Relaxed structures from a DFT study of B on Si's site next to interstitial Cu in SiO2 (P3221)

They can include metastable forms, forms that only their symmetry keeps from distorting, and reference structures, such as a clean host or a free molecule. Many lattices were held, and may come from another functional. Learned potentials proposed many of the starting structures, and made any amorphous part.

A supercell with the defect (1 B, 1 Cu, 96 O and 47 Si atoms, charge -1, net moment 1 μB), relaxed in HSE06:
145
Lattice="-12.2981 4.2602 0 -2.4596 -12.7805 0 7.3788 4.2602 10.8321" pbc="T T T"
Si -8.518 -6.26 0.003
Si -10.99 -1.99 0
Si -1.306 -2.071 0.111
O -2.139 -6.061 0.599
O -11.998 -6.017 0.646
O -9.537 -1.739 0.642
O -4.625 -10.29 0.694
O -7.065 -6.022 0.657
O -4.616 -1.826 0.703
O -12.126 2.544 0.667
O -7.134 2.535 0.678
O -9.619 1.829 1.046
O -2.151 -11.108 1.068
O -7.087 -2.522 1.12
O -4.651 1.775 1.125
O -9.524 -6.747 1.164
O -4.602 -6.724 1.19
O -11.983 -2.488 1.172
O -2.176 -2.731 1.307
Si -3.568 -10.821 1.784
Si -10.983 -6.504 1.797
Si -6.07 -6.531 1.819
Si -1.151 -6.505 1.79
Si -8.523 -2.255 1.786
Si -6.091 2.029 1.793
Si -11.039 2.058 1.753
Si -3.63 -2.325 1.874
O -6.562 -7.934 2.434
O -9.045 -3.632 2.433
O 0.753 -3.583 2.415
O -11.487 -7.884 2.452
O -1.645 -7.87 2.476
O -4.216 -3.665 2.531
O -6.575 0.642 2.457
O -1.625 0.607 2.491
O -3.437 -9.696 2.938
O -1.139 -5.342 2.9
O -8.424 -1.141 2.944
O 1.375 -1.103 2.93
O -6.048 -5.45 3.016
O -10.908 -5.384 2.958
O -3.514 -1.16 2.985
O -5.994 3.139 2.971
Si -0.209 -4.202 3.55
Si -7.491 -8.525 3.616
Si -2.566 -8.532 3.62
Si -9.963 -4.251 3.607
Si -7.491 -0.011 3.61
Si -2.589 -0.01 3.624
Si -9.97 4.267 3.595
Si -5.127 -4.311 3.681
O -10.889 -3.1 4.245
O -1.143 -3.085 4.233
O -8.356 -7.35 4.288
O -3.532 -7.427 4.286
O -6.067 -3.185 4.332
O -8.434 1.116 4.265
O -3.537 1.131 4.252
O 1.411 1.145 4.266
O -9.012 -4.878 4.746
O 0.711 -4.851 4.691
O -9.04 3.617 4.739
O -1.627 -9.139 4.782
O -4.169 -4.937 4.812
O -6.547 -0.65 4.752
O -1.692 -0.611 4.823
O -4.101 3.62 4.769
Si -8.472 -6.226 5.444
Si 1.291 -6.191 5.353
Si -1.202 -2.015 5.44
Si -8.526 2.249 5.405
Si -3.603 2.238 5.421
Si 1.344 2.259 5.431
Si -3.62 -6.307 5.451
Si -6.113 -2.034 5.461
O -9.555 -1.52 5.918
O -2.168 -6.035 6.082
O -7.05 -5.929 6.15
O 0.267 -1.799 6.066
O -7.079 2.505 6.063
O -2.154 2.478 6.079
O 2.788 2.502 6.084
O -4.679 -1.843 6.153
O 0.306 -6.691 6.523
O -4.621 -6.811 6.606
O -7.196 -2.47 6.568
O -2.204 -2.53 6.587
O 2.751 -2.491 6.556
O -4.624 1.749 6.572
O 0.316 1.754 6.569
O -7.047 6.019 6.556
Si -8.684 -2.168 7.118
Si -1.126 -6.506 7.221
Si 1.301 -2.262 7.211
Si -6.073 2.016 7.225
Si -1.13 2.001 7.231
Si 3.815 2.021 7.241
Si -6.016 -6.414 7.312
Si -3.646 -2.336 7.305
O 2.835 -7.76 7.545
O 3.286 0.614 7.846
O -1.611 -7.899 7.87
O 0.815 -3.638 7.882
O -1.649 0.63 7.893
O -6.614 0.652 7.885
O -4.089 -3.693 7.987
O -4.149 5.018 7.971
O 3.755 -5.366 8.328
O 1.382 -1.12 8.347
O -1.049 -5.398 8.39
O -5.824 -5.277 8.435
O -3.532 -1.135 8.39
O -1.035 3.133 8.374
O 3.906 3.099 8.411
O -5.975 3.161 8.353
Si 2.433 -8.513 9.032
Cu -7.529 -4.262 9.029
B -4.875 -4.264 9.032
Si -0.117 -4.263 9.042
Si -7.544 -0.046 9.007
Si -2.599 -0.003 9.034
Si 2.346 -0.004 8.996
Si -0.095 4.27 9.029
Si -5.09 4.307 9.061
O 1.436 -7.352 9.646
O -5.827 -3.256 9.631
O 3.83 -3.198 9.721
O -1.05 -3.113 9.676
O -3.53 1.144 9.68
O 1.422 1.132 9.661
O -6.082 5.374 9.742
O -1.03 5.402 9.67
O -4.077 -4.828 10.072
O -6.585 -0.761 10.083
O 3.265 -0.668 10.144
O 0.816 -4.869 10.206
O -1.659 -0.618 10.194
O -4.152 3.643 10.196
O 0.835 3.627 10.184
O 5.278 3.511 10.519
Si 1.323 -6.278 10.821
Si -6.016 -2.118 10.753
Si 3.769 -2.032 10.827
Si 1.336 2.241 10.829
Si -1.177 6.594 10.758
